Relaxed structures from a DFT study of a vacancy of Se beside a vacancy of Se in the same plane in free-standing monolayer 2H-MoSe2

They can include metastable forms and reference structures, such as a clean host or a free molecule. Learned potentials proposed many of the starting structures, and made any amorphous part.

A slab (Mo36Se70, charge +2), relaxed in r2SCAN+rVV10:
106
Lattice="19.822 0 0 -9.911 17.1663 0 0 0 19" pbc="T T F"
Se 0.029 1.839 7.688
Se 1.726 4.777 7.687
Se 3.259 1.932 7.835
Se 16.523 1.911 7.822
Se -1.616 4.747 7.829
Se -0.002 7.622 7.823
Se 4.982 4.799 7.866
Se 14.888 4.79 7.929
Se -3.312 7.599 7.93
Se 3.351 7.643 7.851
Se 1.653 10.499 7.924
Se 4.973 10.494 7.944
Se 6.613 13.333 7.944
Se 3.301 13.352 7.948
Se -8.273 16.174 7.867
Se 4.948 16.206 7.923
Se 8.27 16.164 7.851
Se 6.583 1.928 7.964
Se 9.906 1.922 7.983
Se 13.227 1.925 7.962
Se 8.276 4.775 7.979
Se 11.581 4.774 7.992
Se 6.637 7.63 7.957
Se 9.935 7.623 7.995
Se 13.233 7.619 8
Se -4.952 10.471 7.993
Se -1.661 10.47 7.963
Se 8.279 10.479 7.975
Se 11.58 10.472 7.995
Se -6.606 13.333 7.98
Se -3.319 13.347 7.983
Se 9.924 13.325 7.957
Se -0.015 13.356 7.962
Se -4.987 16.222 7.964
Se -1.671 16.223 7.975
Se 1.64 16.222 7.962
Mo 1.477 2.963 9.345
Mo -0.01 0.021 9.449
Mo -1.487 2.788 9.388
Mo 0.146 5.614 9.388
Mo 3.28 5.718 9.449
Mo 16.57 0.031 9.518
Mo -3.239 5.684 9.544
Mo 1.65 8.521 9.518
Mo 6.567 0.023 9.618
Mo 9.901 0.009 9.63
Mo 13.234 0.006 9.6
Mo 3.203 0.07 9.551
Mo 4.844 2.912 9.551
Mo 8.236 2.876 9.633
Mo 11.58 2.865 9.638
Mo 14.958 2.873 9.573
Mo 6.587 5.721 9.61
Mo 13.257 5.706 9.649
Mo -1.618 8.497 9.574
Mo -4.921 8.554 9.65
Mo 4.956 8.572 9.588
Mo 8.269 8.577 9.638
Mo -3.299 11.426 9.638
Mo 0.004 11.424 9.6
Mo 3.308 11.431 9.596
Mo 6.615 11.439 9.617
Mo 9.921 11.438 9.638
Mo -8.269 14.323 9.611
Mo -4.981 14.317 9.634
Mo -1.666 14.308 9.631
Mo 1.651 14.305 9.613
Mo 4.969 14.307 9.596
Mo 8.268 14.31 9.588
Mo 9.923 5.719 9.653
Mo 11.581 8.572 9.661
Mo -6.599 11.435 9.654
Se 16.724 1.952 11.147
Se 3.022 2.07 11.132
Se 0.064 7.427 11.147
Se 6.502 1.953 11.247
Se -0.265 3.967 11.216
Se 14.989 4.742 11.246
Se 4.83 4.787 11.2
Se -3.22 7.536 11.246
Se 3.258 7.55 11.175
Se 1.655 10.417 11.223
Se 5.02 16.246 11.223
Se -8.339 16.311 11.2
Se -5.048 16.28 11.247
Se 8.305 16.29 11.176
Se 9.902 1.913 11.289
Se 13.292 1.917 11.251
Se 8.231 4.771 11.29
Se 11.589 4.757 11.305
Se 6.587 7.624 11.271
Se 9.914 7.624 11.313
Se 13.247 7.61 11.312
Se -1.622 10.417 11.252
Se -4.933 10.472 11.306
Se 4.947 10.474 11.259
Se 8.257 10.491 11.293
Se 11.569 10.49 11.313
Se 0.002 13.334 11.269
Se 3.313 13.346 11.257
Se -6.624 13.373 11.291
Se -3.314 13.355 11.29
Se 6.616 13.366 11.259
Se 9.905 13.371 11.271
Se -1.683 16.23 11.281
Se 1.667 16.219 11.269

A slab (Mo36Se70, charge +2), relaxed in r2SCAN+rVV10:
106
Lattice="19.822 0 0 -9.911 17.1663 0 0 0 19" pbc="T T F"
Se -0.03 1.837 7.687
Se -1.727 4.776 7.686
Se 3.298 1.91 7.821
Se 16.562 1.931 7.835
Se 1.615 4.746 7.827
Se -3.353 7.642 7.85
Se 0 7.622 7.821
Se 4.932 4.788 7.93
Se 14.839 4.797 7.866
Se 3.311 7.598 7.93
Se -4.975 10.493 7.943
Se -1.655 10.498 7.923
Se -6.614 13.332 7.943
Se -3.302 13.351 7.948
Se -8.272 16.162 7.85
Se -4.95 16.204 7.923
Se 8.271 16.172 7.867
Se 6.594 1.923 7.962
Se 9.914 1.921 7.984
Se 13.238 1.927 7.964
Se 8.239 4.773 7.993
Se 11.545 4.774 7.98
Se 6.588 7.617 8.001
Se 9.886 7.622 7.996
Se 13.184 7.629 7.956
Se 1.66 10.469 7.962
Se 4.95 10.469 7.993
Se 8.241 10.47 7.996
Se 11.542 10.477 7.975
Se 3.318 13.346 7.984
Se 6.604 13.331 7.98
Se 9.896 13.323 7.957
Se 0.014 13.355 7.962
Se -1.641 16.221 7.962
Se 1.67 16.222 7.976
Se 4.985 16.221 7.964
Mo -1.477 2.961 9.345
Mo 0.008 0.02 9.449
Mo 1.487 2.787 9.387
Mo -0.146 5.614 9.386
Mo -3.281 5.717 9.448
Mo 3.25 0.03 9.517
Mo 3.237 5.682 9.544
Mo -1.652 8.52 9.517
Mo 6.587 0.004 9.6
Mo 9.92 0.008 9.631
Mo 13.254 0.021 9.618
Mo 16.617 0.069 9.551
Mo 4.863 2.872 9.574
Mo 8.241 2.864 9.638
Mo 11.585 2.874 9.634
Mo 14.977 2.911 9.55
Mo 13.234 5.719 9.61
Mo 1.616 8.496 9.573
Mo 11.552 8.575 9.639
Mo 14.865 8.57 9.587
Mo -3.309 11.429 9.596
Mo -0.005 11.422 9.6
Mo 3.298 11.425 9.638
Mo 9.9 11.437 9.639
Mo 13.206 11.438 9.617
Mo -4.97 14.306 9.596
Mo -1.653 14.303 9.613
Mo 1.664 14.307 9.631
Mo 4.979 14.316 9.634
Mo 8.267 14.322 9.611
Mo 11.552 14.308 9.588
Mo 6.564 5.705 9.65
Mo 9.898 5.718 9.654
Mo 4.92 8.552 9.65
Mo 8.24 8.571 9.662
Mo 6.598 11.433 9.654
Se 3.097 1.95 11.147
Se 16.8 2.069 11.131
Se -0.066 7.426 11.146
Se 13.319 1.951 11.247
Se 0.264 3.966 11.214
Se 4.831 4.74 11.246
Se 14.991 4.786 11.199
Se -3.26 7.548 11.174
Se 3.218 7.534 11.246
Se -1.657 10.416 11.222
Se -5.022 16.244 11.222
Se -8.306 16.289 11.175
Se 5.047 16.279 11.247
Se 8.337 16.31 11.2
Se 6.529 1.916 11.252
Se 9.918 1.912 11.29
Se 8.231 4.755 11.306
Se 11.59 4.77 11.291
Se 6.573 7.608 11.313
Se 9.907 7.622 11.313
Se 13.234 7.623 11.271
Se 1.621 10.416 11.251
Se -4.948 10.473 11.259
Se 4.931 10.471 11.306
Se 8.252 10.488 11.314
Se 11.564 10.49 11.293
Se -3.314 13.344 11.256
Se -0.004 13.333 11.269
Se -6.618 13.365 11.259
Se 3.312 13.354 11.29
Se 6.623 13.372 11.291
Se 9.916 13.369 11.271
Se -1.669 16.217 11.269
Se 1.681 16.228 11.281

A slab (Mo36Se70, charge +2, net moment 2 μB), relaxed in r2SCAN+rVV10:
106
Lattice="19.822 0 0 -9.911 17.1663 0 0 0 19" pbc="T T F"
Se -0.001 1.874 7.71
Se -1.679 4.781 7.71
Se 1.678 4.781 7.712
Se 3.298 1.909 7.802
Se 16.524 1.909 7.806
Se 0 7.621 7.802
Se 6.602 1.918 7.933
Se 13.221 1.917 7.936
Se 4.971 4.795 7.859
Se 14.853 4.795 7.862
Se -3.335 7.626 7.861
Se 3.336 7.627 7.859
Se -1.659 10.479 7.933
Se 1.66 10.479 7.934
Se -8.276 16.184 7.863
Se -4.968 16.21 7.934
Se 4.969 16.211 7.937
Se 8.276 16.185 7.865
Se 9.912 1.913 7.958
Se 8.265 4.775 7.953
Se 11.559 4.775 7.955
Se 6.617 7.634 7.952
Se 9.912 7.632 7.97
Se 13.206 7.633 7.953
Se -4.965 10.489 7.955
Se 4.966 10.49 7.955
Se 8.263 10.488 7.972
Se 11.56 10.488 7.972
Se -6.612 13.343 7.957
Se -3.31 13.347 7.958
Se 0.001 13.347 7.954
Se 3.311 13.347 7.959
Se 6.613 13.343 7.957
Se 9.911 13.34 7.955
Se -1.654 16.213 7.954
Se 1.656 16.213 7.955
Mo -1.537 2.925 9.345
Mo 1.537 2.922 9.344
Mo -0.002 5.591 9.344
Mo 0.001 0.035 9.464
Mo 3.236 0.056 9.529
Mo 16.588 0.056 9.532
Mo 4.872 2.892 9.528
Mo 14.951 2.891 9.531
Mo -3.271 5.704 9.461
Mo 3.275 5.704 9.459
Mo -1.637 8.494 9.528
Mo 1.638 8.493 9.528
Mo 6.583 0.013 9.592
Mo 9.911 0.005 9.612
Mo 13.24 0.013 9.594
Mo 8.243 2.871 9.606
Mo 11.579 2.871 9.608
Mo 6.585 5.716 9.596
Mo 9.912 5.723 9.623
Mo 13.239 5.717 9.597
Mo -4.94 8.563 9.597
Mo 4.941 8.564 9.596
Mo 8.257 8.58 9.628
Mo 11.567 8.58 9.628
Mo -3.305 11.423 9.608
Mo 0 11.414 9.591
Mo 3.306 11.423 9.608
Mo 6.609 11.442 9.626
Mo 9.912 11.447 9.63
Mo 13.214 11.442 9.626
Mo -8.267 14.327 9.6
Mo -4.972 14.313 9.609
Mo -1.657 14.301 9.612
Mo 1.658 14.301 9.613
Mo 4.974 14.313 9.61
Mo 8.268 14.327 9.601
Se 3.094 2.027 11.122
Se 16.729 2.029 11.124
Se 0 7.386 11.122
Se 6.525 1.94 11.224
Se 13.296 1.94 11.227
Se 0.001 3.814 11.193
Se 4.844 4.766 11.187
Se 14.98 4.767 11.189
Se -3.245 7.532 11.189
Se 3.247 7.531 11.187
Se -1.639 10.401 11.224
Se 1.64 10.401 11.224
Se -8.313 16.311 11.191
Se -5.024 16.266 11.225
Se 5.025 16.266 11.228
Se 8.316 16.311 11.191
Se 9.911 1.915 11.264
Se 8.235 4.767 11.267
Se 11.587 4.767 11.269
Se 6.585 7.614 11.265
Se 9.911 7.624 11.288
Se 13.238 7.615 11.266
Se -4.942 10.468 11.269
Se 4.943 10.468 11.269
Se 8.256 10.49 11.29
Se 11.567 10.491 11.29
Se -3.311 13.346 11.265
Se 0 13.325 11.26
Se 3.311 13.345 11.266
Se -6.618 13.372 11.27
Se 6.619 13.371 11.271
Se 9.912 13.376 11.269
Se -1.673 16.224 11.26
Se 1.673 16.223 11.261

A slab (Mo36Se70, charge +2), relaxed in r2SCAN+rVV10:
106
Lattice="19.822 0 0 -9.911 17.1663 0 0 0 19" pbc="T T F"
Se -0.028 1.874 7.671
Se -1.694 4.759 7.671
Se 3.306 1.919 7.845
Se 16.559 1.93 7.823
Se 1.633 4.756 7.795
Se 0.012 7.624 7.846
Se 14.874 4.793 7.901
Se -3.333 7.614 7.875
Se -4.966 10.493 7.949
Se -1.64 10.502 7.921
Se -6.609 13.339 7.949
Se -3.299 13.353 7.947
Se -8.286 16.193 7.875
Se -4.939 16.214 7.92
Se 8.286 16.205 7.901
Se 6.609 1.92 7.959
Se 9.925 1.927 7.989
Se 13.246 1.922 7.96
Se 4.929 4.784 7.97
Se 8.252 4.774 8.006
Se 11.558 4.773 7.987
Se 3.305 7.597 7.97
Se 6.59 7.618 8.011
Se 9.897 7.63 8.011
Se 13.204 7.623 7.965
Se 1.665 10.483 7.96
Se 4.958 10.48 8.007
Se 8.253 10.476 8.011
Se 11.543 10.478 7.988
Se 6.61 13.343 7.988
Se 9.901 13.344 7.965
Se 0.022 13.366 7.965
Se 3.329 13.352 7.99
Se -1.627 16.222 7.965
Se 1.675 16.224 7.982
Se 4.985 16.23 7.96
Mo -1.537 2.926 9.328
Mo 1.509 2.808 9.384
Mo -0.116 5.623 9.384
Mo 3.263 0.014 9.521
Mo 0.017 0.119 9.473
Mo -3.192 5.676 9.474
Mo -1.659 8.538 9.521
Mo 6.606 0.003 9.606
Mo 9.928 0.017 9.636
Mo 13.256 0.023 9.627
Mo 16.603 0.062 9.554
Mo 4.91 2.865 9.586
Mo 8.246 2.855 9.647
Mo 11.605 2.866 9.64
Mo 14.963 2.901 9.554
Mo 3.201 5.661 9.595
Mo 13.238 5.719 9.62
Mo 1.633 8.539 9.586
Mo -4.944 8.576 9.596
Mo -3.293 11.43 9.596
Mo 0.004 11.439 9.606
Mo 3.293 11.434 9.647
Mo 13.206 11.438 9.622
Mo -8.259 14.316 9.596
Mo -4.961 14.32 9.596
Mo -1.652 14.304 9.614
Mo 1.676 14.309 9.637
Mo 4.982 14.337 9.64
Mo 8.269 14.325 9.62
Mo 6.577 5.706 9.66
Mo 9.915 5.726 9.664
Mo 4.928 8.563 9.66
Mo 8.239 8.57 9.676
Mo 11.576 8.572 9.654
Mo 6.614 11.443 9.665
Mo 9.91 11.459 9.654
Se 3.123 1.924 11.144
Se 16.801 2.069 11.134
Se 1.319 4.575 11.135
Se -0.075 7.462 11.145
Se 15.024 4.778 11.207
Se -3.239 7.532 11.187
Se -1.644 10.428 11.229
Se -5.004 16.248 11.228
Se -8.31 16.315 11.186
Se 8.348 16.343 11.207
Se 6.549 1.903 11.272
Se 9.93 1.919 11.298
Se 13.326 1.944 11.261
Se 4.857 4.737 11.275
Se 8.245 4.754 11.315
Se 11.604 4.764 11.303
Se 3.229 7.558 11.275
Se 6.571 7.607 11.329
Se 9.917 7.628 11.325
Se 13.258 7.617 11.287
Se 1.62 10.44 11.272
Se -4.934 10.477 11.264
Se 4.937 10.483 11.315
Se 8.263 10.494 11.325
Se 11.572 10.494 11.303
Se -3.313 13.344 11.258
Se 0.001 13.345 11.275
Se -6.607 13.375 11.264
Se 3.325 13.361 11.299
Se 6.626 13.387 11.303
Se 9.923 13.394 11.287
Se -1.656 16.215 11.275
Se 1.685 16.23 11.288
Se 5.044 16.289 11.261

A slab (Mo36Se70, charge +2, net moment 4 μB), relaxed in r2SCAN+rVV10:
106
Lattice="19.822 0 0 -9.911 17.1663 0 0 0 19" pbc="T T F"
Se 0.001 1.882 7.697
Se -1.672 4.781 7.697
Se 1.676 4.781 7.692
Se 3.294 1.91 7.832
Se 16.526 1.912 7.836
Se -0.002 7.619 7.832
Se 4.964 4.788 7.888
Se 14.855 4.785 7.884
Se -3.326 7.629 7.884
Se 3.326 7.626 7.887
Se -8.27 16.193 7.884
Se 8.268 16.193 7.884
Se 6.597 1.913 7.96
Se 9.909 1.913 7.987
Se 13.222 1.911 7.96
Se 8.262 4.77 7.98
Se 11.556 4.769 7.978
Se 6.607 7.629 7.973
Se 9.909 7.632 7.992
Se 13.211 7.629 7.969
Se -4.961 10.493 7.975
Se -1.653 10.481 7.957
Se 1.652 10.479 7.96
Se 4.958 10.491 7.98
Se 8.261 10.486 7.992
Se 11.557 10.487 7.99
Se -6.608 13.345 7.975
Se -3.31 13.348 7.984
Se 3.308 13.347 7.987
Se 6.605 13.345 7.978
Se 9.909 13.348 7.969
Se 0 13.35 7.987
Se -4.964 16.216 7.958
Se -1.653 16.212 7.987
Se 1.651 16.212 7.988
Se 4.963 16.216 7.961
Mo 1.507 2.95 9.349
Mo 0.007 5.551 9.349
Mo -1.502 2.946 9.353
Mo -0.002 0.053 9.475
Mo -3.258 5.694 9.474
Mo 3.251 5.692 9.478
Mo 3.24 0.048 9.553
Mo 6.583 0.012 9.624
Mo 9.91 0.01 9.645
Mo 13.237 0.012 9.626
Mo 16.582 0.05 9.555
Mo 4.876 2.891 9.554
Mo 8.237 2.865 9.636
Mo 11.582 2.865 9.635
Mo 14.941 2.89 9.555
Mo 6.583 5.715 9.619
Mo 9.91 5.725 9.646
Mo 13.237 5.714 9.616
Mo -1.642 8.504 9.553
Mo 1.639 8.499 9.553
Mo -4.94 8.566 9.614
Mo 4.937 8.565 9.619
Mo 11.572 8.576 9.647
Mo -3.299 11.423 9.632
Mo -0.001 11.417 9.624
Mo 3.296 11.422 9.635
Mo 6.61 11.441 9.646
Mo 13.21 11.441 9.642
Mo 9.91 11.455 9.647
Mo -8.266 14.327 9.614
Mo -4.971 14.319 9.632
Mo -1.662 14.299 9.644
Mo 1.66 14.299 9.645
Mo 4.969 14.32 9.635
Mo 8.264 14.328 9.616
Mo 8.248 8.576 9.65
Se 3.071 2.038 11.131
Se 16.748 2.04 11.133
Se -0.003 7.362 11.131
Se 0 3.814 11.229
Se 4.832 4.767 11.211
Se 14.987 4.768 11.211
Se -3.246 7.525 11.208
Se 3.241 7.523 11.211
Se -8.32 16.314 11.209
Se 8.32 16.316 11.211
Se 6.52 1.938 11.257
Se 9.91 1.921 11.296
Se 13.299 1.938 11.258
Se 8.233 4.766 11.293
Se 11.589 4.767 11.291
Se 6.577 7.611 11.29
Se 9.911 7.627 11.308
Se 13.244 7.612 11.286
Se -1.639 10.401 11.256
Se 1.635 10.398 11.256
Se -4.944 10.467 11.289
Se 4.941 10.468 11.293
Se 8.257 10.491 11.308
Se 11.564 10.49 11.306
Se -3.318 13.343 11.293
Se -0.001 13.327 11.292
Se 3.316 13.343 11.296
Se -6.621 13.373 11.289
Se 6.62 13.374 11.291
Se 9.91 13.385 11.286
Se -1.673 16.223 11.293
Se 1.67 16.223 11.294
Se -5.026 16.268 11.256
Se 5.025 16.269 11.258

A slab (Mo36Se70), relaxed in r2SCAN+rVV10:
106
Lattice="19.822 0 0 -9.911 17.1663 0 0 0 19" pbc="T T F"
Se -0.027 1.876 7.676
Se -1.692 4.76 7.675
Se 3.301 1.922 7.847
Se 16.564 1.933 7.824
Se 1.634 4.757 7.808
Se 0.012 7.619 7.846
Se 14.869 4.792 7.888
Se -3.332 7.621 7.864
Se -4.967 10.489 7.947
Se -1.646 10.504 7.92
Se -6.615 13.342 7.948
Se -3.296 13.356 7.946
Se -8.281 16.192 7.866
Se -4.941 16.21 7.92
Se 8.282 16.202 7.891
Se 6.611 1.923 7.96
Se 9.922 1.923 7.989
Se 13.24 1.925 7.959
Se 4.93 4.781 7.972
Se 8.246 4.777 8.007
Se 11.558 4.776 7.986
Se 3.303 7.601 7.972
Se 6.595 7.622 8.014
Se 9.893 7.626 8.01
Se 13.193 7.629 7.963
Se 1.669 10.485 7.96
Se 4.957 10.475 8.008
Se 8.247 10.477 8.011
Se 11.548 10.482 7.986
Se 6.612 13.343 7.988
Se 9.9 13.333 7.965
Se 0.021 13.362 7.964
Se 3.324 13.353 7.99
Se -1.633 16.224 7.964
Se 1.676 16.226 7.98
Se 4.984 16.225 7.96
Mo -1.534 2.929 9.335
Mo 1.509 2.806 9.392
Mo -0.119 5.626 9.391
Mo 3.264 0.02 9.518
Mo 0.015 0.104 9.455
Mo 16.603 0.066 9.548
Mo 14.966 2.901 9.547
Mo -3.206 5.683 9.453
Mo -1.654 8.538 9.517
Mo 6.598 0.007 9.601
Mo 9.927 0.009 9.633
Mo 13.26 0.026 9.621
Mo 4.907 2.859 9.585
Mo 8.251 2.861 9.644
Mo 11.596 2.872 9.635
Mo 3.21 5.667 9.595
Mo 13.247 5.724 9.61
Mo 1.626 8.541 9.585
Mo -4.945 8.563 9.587
Mo 11.563 8.579 9.647
Mo -6.607 11.444 9.619
Mo -3.301 11.435 9.592
Mo 0.002 11.432 9.601
Mo 3.3 11.436 9.645
Mo 9.908 11.447 9.649
Mo -8.271 14.324 9.589
Mo -4.962 14.311 9.592
Mo -1.647 14.307 9.611
Mo 1.668 14.314 9.633
Mo 4.982 14.328 9.637
Mo 8.277 14.333 9.613
Mo 6.572 5.711 9.659
Mo 9.912 5.719 9.662
Mo 4.928 8.558 9.66
Mo 8.246 8.575 9.675
Mo 6.605 11.446 9.664
Se 3.124 1.924 11.146
Se 16.799 2.07 11.131
Se 1.326 4.58 11.136
Se -0.076 7.465 11.145
Se 13.323 1.95 11.249
Se 15.023 4.779 11.196
Se -3.237 7.531 11.177
Se -1.652 10.428 11.219
Se -5.009 16.243 11.22
Se -8.31 16.32 11.178
Se 8.347 16.344 11.198
Se 6.552 1.905 11.265
Se 9.93 1.913 11.291
Se 4.859 4.734 11.272
Se 8.241 4.757 11.311
Se 11.61 4.77 11.294
Se 3.226 7.562 11.272
Se 6.576 7.611 11.325
Se 9.918 7.625 11.32
Se 13.252 7.62 11.275
Se 1.622 10.443 11.265
Se -4.935 10.469 11.255
Se 4.937 10.479 11.312
Se 8.259 10.498 11.321
Se 11.576 10.497 11.297
Se -3.31 13.347 11.251
Se -0.001 13.34 11.268
Se -6.615 13.379 11.256
Se 3.318 13.364 11.292
Se 6.632 13.391 11.296
Se 9.922 13.388 11.278
Se -1.662 16.217 11.268
Se 1.688 16.233 11.281
Se 5.047 16.285 11.25

A slab (Mo36Se70, charge +1, net moment 1 μB), relaxed in r2SCAN+rVV10:
106
Lattice="19.822 0 0 -9.911 17.1663 0 0 0 19" pbc="T T F"
Se -0.028 1.879 7.675
Se -1.691 4.76 7.676
Se 3.302 1.921 7.848
Se 16.564 1.935 7.825
Se 1.632 4.758 7.804
Se 0.011 7.624 7.845
Se 14.872 4.795 7.892
Se -3.333 7.619 7.866
Se -4.967 10.492 7.946
Se -1.644 10.505 7.918
Se -6.613 13.343 7.947
Se -3.299 13.356 7.945
Se -8.284 16.195 7.868
Se -4.941 16.214 7.92
Se 8.284 16.207 7.893
Se 6.608 1.923 7.96
Se 9.922 1.927 7.987
Se 13.243 1.926 7.957
Se 4.927 4.783 7.972
Se 8.247 4.776 8.006
Se 11.557 4.776 7.985
Se 3.302 7.599 7.971
Se 6.59 7.621 8.012
Se 9.893 7.628 8.007
Se 13.198 7.627 7.962
Se 1.665 10.485 7.958
Se 4.955 10.478 8.005
Se 8.248 10.478 8.007
Se 11.545 10.482 7.983
Se 6.61 13.345 7.984
Se 9.9 13.34 7.962
Se 0.02 13.366 7.962
Se 3.326 13.354 7.986
Se -1.631 16.225 7.963
Se 1.675 16.228 7.979
Se 4.985 16.231 7.957
Mo -1.533 2.929 9.337
Mo 1.508 2.809 9.39
Mo -0.116 5.629 9.389
Mo 3.262 0.018 9.52
Mo 0.017 0.113 9.461
Mo 14.964 2.903 9.55
Mo -3.2 5.683 9.46
Mo -1.658 8.54 9.518
Mo 6.601 0.007 9.603
Mo 9.926 0.015 9.633
Mo 13.259 0.027 9.621
Mo 16.602 0.065 9.55
Mo 4.907 2.862 9.587
Mo 8.248 2.86 9.645
Mo 11.599 2.871 9.636
Mo 3.204 5.666 9.595
Mo 13.244 5.723 9.613
Mo 1.628 8.543 9.586
Mo -4.945 8.569 9.589
Mo 11.568 8.578 9.647
Mo -3.298 11.435 9.592
Mo 0.002 11.437 9.601
Mo 3.296 11.437 9.643
Mo 13.21 11.443 9.619
Mo 9.908 11.453 9.647
Mo -8.268 14.324 9.59
Mo -4.962 14.317 9.593
Mo -1.651 14.307 9.611
Mo 1.671 14.313 9.632
Mo 4.981 14.334 9.635
Mo 8.274 14.332 9.613
Mo 6.571 5.709 9.66
Mo 9.912 5.723 9.662
Mo 4.925 8.561 9.659
Mo 8.243 8.575 9.672
Mo 6.608 11.447 9.661
Se 3.123 1.925 11.146
Se 16.798 2.07 11.132
Se 1.317 4.578 11.139
Se -0.076 7.468 11.145
Se 15.024 4.782 11.2
Se -3.238 7.534 11.181
Se -1.65 10.43 11.222
Se -5.008 16.246 11.223
Se -8.311 16.319 11.183
Se 8.348 16.344 11.201
Se 6.55 1.905 11.269
Se 9.93 1.918 11.293
Se 13.324 1.95 11.253
Se 4.856 4.737 11.275
Se 8.242 4.757 11.312
Se 11.607 4.77 11.296
Se 3.225 7.562 11.274
Se 6.573 7.611 11.325
Se 9.917 7.629 11.32
Se 13.253 7.62 11.279
Se 1.62 10.444 11.267
Se -4.937 10.474 11.257
Se 4.936 10.484 11.311
Se 8.26 10.498 11.32
Se 11.572 10.497 11.297
Se -3.313 13.347 11.254
Se 0 13.344 11.269
Se -6.614 13.378 11.258
Se 3.321 13.364 11.292
Se 6.629 13.391 11.296
Se 9.921 13.391 11.279
Se -1.659 16.218 11.27
Se 1.686 16.234 11.282
Se 5.045 16.288 11.253

A slab (Mo36Se70, charge +1, net moment 3 μB), relaxed in r2SCAN+rVV10:
106
Lattice="19.822 0 0 -9.911 17.1663 0 0 0 19" pbc="T T F"
Se -0.004 1.847 7.722
Se -1.712 4.805 7.715
Se 3.311 1.922 7.831
Se 16.567 1.937 7.801
Se 1.634 4.755 7.822
Se 14.828 4.788 7.832
Se 0.016 7.623 7.835
Se -3.343 7.674 7.803
Se -8.251 16.162 7.816
Se 8.269 16.178 7.847
Se 6.609 1.923 7.925
Se 9.921 1.922 7.943
Se 13.244 1.929 7.919
Se 4.923 4.774 7.946
Se 11.543 4.777 7.932
Se 3.292 7.598 7.947
Se 13.188 7.638 7.91
Se -4.969 10.505 7.896
Se -1.644 10.507 7.885
Se 1.667 10.483 7.926
Se 11.545 10.483 7.93
Se -6.606 13.337 7.899
Se 6.609 13.335 7.938
Se 9.904 13.329 7.917
Se -3.292 13.359 7.901
Se 0.023 13.362 7.923
Se 3.324 13.353 7.946
Se -4.938 16.211 7.885
Se -1.631 16.226 7.922
Se 1.682 16.229 7.936
Se 4.994 16.229 7.923
Se 8.237 4.777 7.961
Se 6.586 7.618 7.969
Se 9.886 7.625 7.955
Se 4.953 10.469 7.964
Se 8.243 10.474 7.958
Mo -1.543 2.934 9.324
Mo 0.048 0.004 9.426
Mo 1.565 2.784 9.418
Mo -0.103 5.661 9.415
Mo -3.298 5.767 9.405
Mo 3.269 0.01 9.492
Mo 16.61 0.059 9.522
Mo 14.957 2.911 9.516
Mo -1.663 8.548 9.489
Mo -4.952 8.588 9.539
Mo -3.304 11.442 9.55
Mo -8.255 14.308 9.548
Mo 6.602 0.006 9.565
Mo 9.93 0.01 9.59
Mo 13.262 0.028 9.58
Mo 4.918 2.85 9.569
Mo 8.252 2.863 9.602
Mo 11.59 2.877 9.587
Mo 3.225 5.675 9.589
Mo 6.571 5.712 9.623
Mo 9.904 5.721 9.612
Mo 13.225 5.727 9.56
Mo 1.625 8.556 9.57
Mo 4.928 8.557 9.625
Mo 8.242 8.574 9.624
Mo 11.556 8.583 9.592
Mo 0.002 11.436 9.565
Mo 3.302 11.437 9.604
Mo 6.603 11.441 9.616
Mo 9.907 11.44 9.596
Mo 13.211 11.444 9.57
Mo -4.958 14.307 9.551
Mo -1.645 14.31 9.569
Mo 1.67 14.317 9.591
Mo 4.984 14.324 9.592
Mo 8.27 14.315 9.57
Se 16.783 2.066 11.102
Se 1.392 4.61 11.124
Se -0.076 7.506 11.142
Se 3.168 1.898 11.151
Se 6.574 1.898 11.235
Se 9.933 1.915 11.248
Se 13.313 1.953 11.209
Se 4.882 4.734 11.25
Se 11.595 4.775 11.247
Se 14.982 4.805 11.154
Se -3.27 7.571 11.154
Se 13.239 7.631 11.22
Se -1.657 10.443 11.187
Se -4.944 10.482 11.212
Se 1.625 10.466 11.237
Se 11.572 10.495 11.246
Se -3.306 13.35 11.212
Se 0.002 13.347 11.229
Se -6.607 13.365 11.215
Se 9.925 13.371 11.228
Se -4.997 16.231 11.188
Se -1.654 16.217 11.229
Se 1.69 16.236 11.241
Se -8.286 16.274 11.162
Se 5.044 16.279 11.212
Se 8.349 16.3 11.162
Se 8.245 4.759 11.27
Se 3.237 7.581 11.25
Se 6.583 7.615 11.285
Se 9.915 7.627 11.269
Se 4.94 10.482 11.272
Se 8.259 10.494 11.271
Se 3.32 13.367 11.25
Se 6.627 13.377 11.254
